Relaxed structures: Cmce Ta3I7(001) on I41/a HfGeO4(001)

1 cell of Ta3I7(001) on 5 of HfGeO4(001), with [110] along [120]; the film is strained by +5.0% and +1.3% in the plane and −1.8% along its normal. The learned potential PET-MAD placed the film on the substrate, for up to three pairs of terminations. DFT then relaxed up to 6 Å on each side of the interface, with the rest of the substrate held and the rest of the film rigid, and the same atoms of each slab alone.

The interface (35 Ge, 35 Hf, 56 I, 140 O and 24 Ta atoms), relaxed in r2SCAN+rVV10:
290
Lattice="4.8456 9.6912 0 -9.6912 4.8456 0 0 0 60.48" pbc="T T F"
O -5.896 3.604 7.619
O -1.05 3.604 7.619
O -8.643 6.085 7.618
O -3.797 6.085 7.618
O 1.048 6.085 7.618
O -5.896 8.45 7.619
O -1.05 8.45 7.619
O 3.796 8.45 7.619
O -3.797 10.931 7.618
O 1.048 10.931 7.618
Ge -4.845 4.843 8.338
Ge 0 4.843 8.338
Ge -4.845 9.689 8.338
Ge 0 9.689 8.338
Ge -4.845 14.535 8.338
Hf -2.424 2.421 8.594
Hf -7.269 7.267 8.594
Hf -2.424 7.267 8.594
Hf 2.422 7.267 8.594
Hf -2.424 12.113 8.594
O -1.242 0.878 9.288
O -3.602 3.966 9.287
O 1.244 3.966 9.287
O -6.088 5.724 9.288
O -1.242 5.724 9.288
O -3.602 8.812 9.287
O 1.244 8.812 9.287
O -6.088 10.57 9.288
O -1.242 10.57 9.288
O -3.602 13.657 9.287
O -6.166 3.266 10.31
O -1.321 3.266 10.31
O -8.371 6.425 10.31
O -3.525 6.425 10.31
O 1.32 6.425 10.31
O -6.166 8.111 10.31
O -1.321 8.111 10.31
O 3.525 8.111 10.31
O -3.525 11.27 10.31
O 1.32 11.27 10.31
Ge -4.846 2.422 11.126
Ge 0 2.422 11.126
Hf -7.268 4.844 11.121
Hf -2.423 4.844 11.121
Hf 2.423 4.844 11.121
Ge -4.846 7.268 11.126
Ge 0 7.268 11.126
Hf -2.423 9.69 11.121
Hf 2.423 9.69 11.121
Ge -4.846 12.114 11.126
O -0.841 1.115 11.977
O -4.003 3.731 11.977
O 0.842 3.731 11.977
O -5.686 5.961 11.977
O -0.841 5.961 11.977
O -4.004 8.576 11.977
O 0.842 8.576 11.977
O -5.686 10.806 11.977
O -0.841 10.806 11.977
O -4.003 13.422 11.977
O -6.43 3.724 12.891
O -1.584 3.724 12.891
O -8.107 5.968 12.891
O -3.261 5.968 12.891
O 1.584 5.968 12.891
O -6.43 8.569 12.891
O -1.584 8.569 12.891
O 3.261 8.569 12.891
O -3.261 10.813 12.891
O 1.584 10.813 12.891
Hf 0 0 13.754
Ge -2.423 2.423 13.754
Hf -4.846 4.846 13.754
Hf 0 4.846 13.754
Ge -7.268 7.268 13.754
Ge -2.423 7.268 13.754
Ge 2.423 7.268 13.754
Hf -4.846 9.691 13.754
Hf 0 9.691 13.754
Ge -2.423 12.114 13.754
O -1.122 1.584 14.618
O -3.724 3.261 14.618
O 1.122 3.261 14.618
O -5.968 6.43 14.618
O -1.122 6.43 14.618
O -3.724 8.107 14.618
O 1.122 8.107 14.618
O -5.967 11.275 14.618
O -1.122 11.275 14.618
O -3.724 12.953 14.618
O -5.968 4.007 15.504
O -1.122 4.007 15.504
O -8.569 5.684 15.504
O -3.724 5.684 15.504
O 1.122 5.684 15.504
O -5.968 8.853 15.504
O -1.122 8.853 15.504
O 3.724 8.853 15.504
O -3.724 10.53 15.504
O 1.122 10.53 15.504
Hf -4.846 2.423 16.367
Hf 0 2.423 16.367
Ge -7.268 4.846 16.367
Ge -2.423 4.846 16.367
Ge 2.423 4.846 16.367
Hf -4.846 7.268 16.367
Hf 0 7.268 16.367
Ge -2.423 9.691 16.367
Ge 2.423 9.691 16.367
Hf -4.846 12.114 16.367
O -1.584 1.301 17.231
O -3.261 3.545 17.231
O 1.584 3.545 17.231
O -6.43 6.147 17.231
O -1.584 6.147 17.231
O -3.261 8.39 17.231
O 1.584 8.39 17.231
O -6.43 10.992 17.231
O -1.584 10.992 17.231
O -3.261 13.236 17.231
O -5.684 3.545 18.117
O -0.839 3.545 18.117
O -8.853 6.147 18.117
O -4.007 6.147 18.117
O 0.839 6.147 18.117
O -5.684 8.39 18.117
O -0.839 8.39 18.117
O 4.007 8.39 18.117
O -4.007 10.992 18.117
O 0.839 10.992 18.117
Ge 0 0 18.981
Hf -2.423 2.423 18.981
Ge -4.846 4.846 18.981
Ge 0 4.846 18.981
Hf -7.268 7.268 18.981
Hf -2.423 7.268 18.981
Hf 2.423 7.268 18.981
Ge -4.846 9.691 18.981
Ge 0 9.691 18.981
Hf -2.423 12.114 18.981
O -1.305 0.835 19.832
O -3.545 4.011 19.838
O 1.305 4.01 19.832
O -6.143 5.681 19.842
O -1.303 5.681 19.834
O -3.543 8.856 19.835
O 1.302 8.856 19.834
O -6.146 10.526 19.837
O -1.303 10.526 19.835
O -3.543 13.701 19.835
O -6.154 3.263 20.766
O -1.306 3.261 20.755
O -8.383 6.428 20.75
O -3.538 6.429 20.766
O 1.304 6.427 20.754
O -6.15 8.105 20.758
O -1.306 8.108 20.753
O 3.543 8.108 20.754
O -3.539 11.272 20.756
O 1.3 11.278 20.754
Ge -4.843 2.432 21.619
Ge 0.001 2.42 21.606
Hf -2.434 4.836 21.612
Hf -7.256 4.855 21.615
Ge -4.847 7.264 21.619
Ge -0.005 7.262 21.605
Hf -7.262 9.693 21.606
Hf -2.424 9.689 21.607
Hf 2.417 9.691 21.603
Ge -4.842 12.116 21.607
O -0.84 1.092 22.414
O 0.843 3.748 22.417
O -4.01 3.754 22.439
O -5.68 5.946 22.449
O -0.85 5.941 22.42
O -4.009 8.596 22.426
O 0.839 8.582 22.422
O -5.682 10.797 22.429
O -0.842 10.794 22.427
O -3.991 13.433 22.425
O -1.532 3.647 23.433
O -8.167 6.039 23.417
O 1.537 6.033 23.438
O -6.403 8.542 23.429
O -1.535 8.502 23.434
O 3.306 8.506 23.435
O 1.56 10.834 23.412
O -3.302 10.874 23.448
O -6.374 3.681 23.474
O -3.302 6.005 23.466
Hf -0.006 4.846 24.133
Hf 0.001 9.687 24.137
Hf -4.837 14.526 24.134
Hf -4.836 4.854 24.232
Hf -4.849 9.698 24.154
Ge -2.407 2.386 24.367
Ge -7.294 7.291 24.36
Ge -2.418 7.261 24.386
Ge 2.417 7.274 24.386
Ge -2.411 12.113 24.389
O -1.171 1.351 25.106
O -3.665 3.376 25.081
O 1.168 3.482 25.111
O -1.166 6.228 25.11
O -6.076 6.271 25.103
O -3.657 8.312 25.083
O 1.183 8.317 25.123
O -6.039 11.087 25.128
O -1.175 11.059 25.114
O -3.656 13.155 25.119
I -5.8 8.549 27.628
I -4.312 5.068 27.675
I -1.775 7.818 27.925
I -3.173 11.35 27.895
Ta -4.051 7.395 29.564
Ta -4.996 10.226 29.681
Ta -2.3 9.605 29.987
I 2.099 4.979 30.709
I -6.37 6.234 30.703
I -5.118 12.763 30.843
I -2.552 5.432 30.882
I -0.017 8.409 31.142
I -1.255 11.961 31.08
Ta -5.307 8.555 31.866
Ta -2.574 7.873 32.228
Ta -3.571 10.785 32.225
I 0.471 2.442 33.777
I -4.561 6.851 33.946
I -5.761 10.381 33.947
I -0.639 6.102 34.034
I -3.057 13.367 34.014
I -3.356 3.104 34.078
I 2.687 9.26 34.083
I -1.932 9.721 34.249
Ta -0.168 0.576 35.787
Ta -1.169 3.519 35.797
Ta 1.96 10.989 36.18
I -7.332 5.941 36.947
I 1.159 4.626 36.966
I -2.674 5.471 37.117
I -5.036 12.631 37.094
I 0.825 8.63 37.251
I -0.375 12.151 37.27
Ta 0.022 2.265 38.03
Ta -2.694 2.99 38.423
Ta 3.153 9.737 38.416
I -5.738 8.402 39.964
I -0.704 3.994 40.13
I -9.195 5.304 40.131
I -4.62 4.733 40.222
I 2.644 7.158 40.187
I -1.904 7.74 40.266
I -3.105 11.272 40.268
I 1.506 10.815 40.431
Ta -4.092 7.324 41.981
Ta -5.096 10.267 41.971
Ta -2.377 9.546 42.368
I 2.069 4.899 43.128
I -6.427 6.221 43.136
I -2.58 5.376 43.298
I -5.077 12.746 43.278
I -1.243 11.904 43.438
I -0.043 8.375 43.455
Ta -5.29 8.576 44.212
Ta -2.575 7.854 44.609
Ta -3.572 10.794 44.602
I 0.471 2.442 46.147
I -4.561 6.851 46.316
I -5.761 10.381 46.316
I -3.356 3.104 46.448
I -0.639 6.102 46.403
I -3.057 13.367 46.383
I 2.687 9.26 46.452
I -1.932 9.721 46.619
Ta -0.171 0.562 48.16
Ta -1.156 3.527 48.16
Ta 1.964 10.988 48.553
I 1.158 4.622 49.335
I -7.344 5.934 49.312
I -5.039 12.641 49.496
I -2.72 5.475 49.566
I 0.817 8.657 49.614
I -0.348 12.255 49.716
Ta 0.032 2.272 50.417
Ta -2.612 2.931 50.744
Ta 3.127 9.718 50.838
I -0.772 4.046 52.533
I -9.188 5.317 52.523
I 2.692 7.424 52.636
I 1.463 10.949 52.824

The strained slab of Cmce Ta3I7(001) alone (56 I and 24 Ta atoms), relaxed in r2SCAN+rVV10:
80
Lattice="4.8456 9.6912 0 -9.6912 4.8456 0 0 0 38.4" pbc="T T F"
I -5.735 8.601 6.589
I -4.505 5.077 6.786
I -1.858 7.788 6.874
I -3.099 11.368 6.885
Ta -4.069 7.384 8.585
Ta -4.952 10.242 8.675
Ta -2.274 9.598 8.972
I 2.14 5.03 9.701
I -6.398 6.282 9.761
I -5.063 12.782 9.838
I -2.553 5.44 9.901
I 0.005 8.393 10.105
I -1.209 11.952 10.076
Ta -5.283 8.588 10.874
Ta -2.549 7.891 11.224
Ta -3.526 10.803 11.22
I 0.509 2.468 12.777
I -4.523 6.877 12.946
I -5.723 10.407 12.947
I -0.601 6.128 13.034
I -3.019 13.393 13.014
I -3.317 3.13 13.079
I 2.726 9.287 13.083
I -1.893 9.747 13.25
Ta -0.13 0.602 14.787
Ta -1.13 3.545 14.797
Ta 1.999 11.015 15.181
I -7.294 5.967 15.947
I 1.197 4.652 15.966
I -2.636 5.497 16.117
I -4.997 12.658 16.095
I 0.863 8.656 16.251
I -0.337 12.177 16.27
Ta 0.06 2.291 17.03
Ta -2.656 3.016 17.424
Ta 3.191 9.763 17.416
I -5.7 8.429 18.964
I -0.665 4.021 19.131
I -9.157 5.33 19.131
I -4.582 4.759 19.222
I 2.683 7.184 19.187
I -1.866 7.767 19.266
I -3.066 11.298 19.268
I 1.544 10.841 19.431
Ta -4.054 7.35 20.981
Ta -5.058 10.293 20.972
Ta -2.339 9.572 21.368
I 2.108 4.926 22.128
I -6.389 6.247 22.136
I -2.542 5.402 22.299
I -5.038 12.773 22.278
I -1.204 11.93 22.439
I -0.005 8.401 22.455
Ta -5.252 8.602 23.213
Ta -2.536 7.88 23.61
Ta -3.534 10.82 23.602
I 0.509 2.468 25.147
I -4.523 6.877 25.316
I -5.723 10.407 25.317
I -3.317 3.13 25.448
I -0.601 6.128 25.404
I -3.019 13.393 25.384
I 2.726 9.287 25.453
I -1.893 9.747 25.619
Ta -0.133 0.589 27.16
Ta -1.118 3.553 27.161
Ta 2.002 11.014 27.553
I 1.196 4.648 28.335
I -7.306 5.96 28.312
I -5 12.667 28.496
I -2.682 5.502 28.566
I 0.855 8.683 28.615
I -5.156 2.589 28.716
Ta 0.07 2.298 29.417
Ta -2.574 2.957 29.745
Ta 3.166 9.744 29.839
I -0.734 4.072 31.534
I -9.15 5.343 31.523
I 2.731 7.45 31.636
I 1.501 10.975 31.824
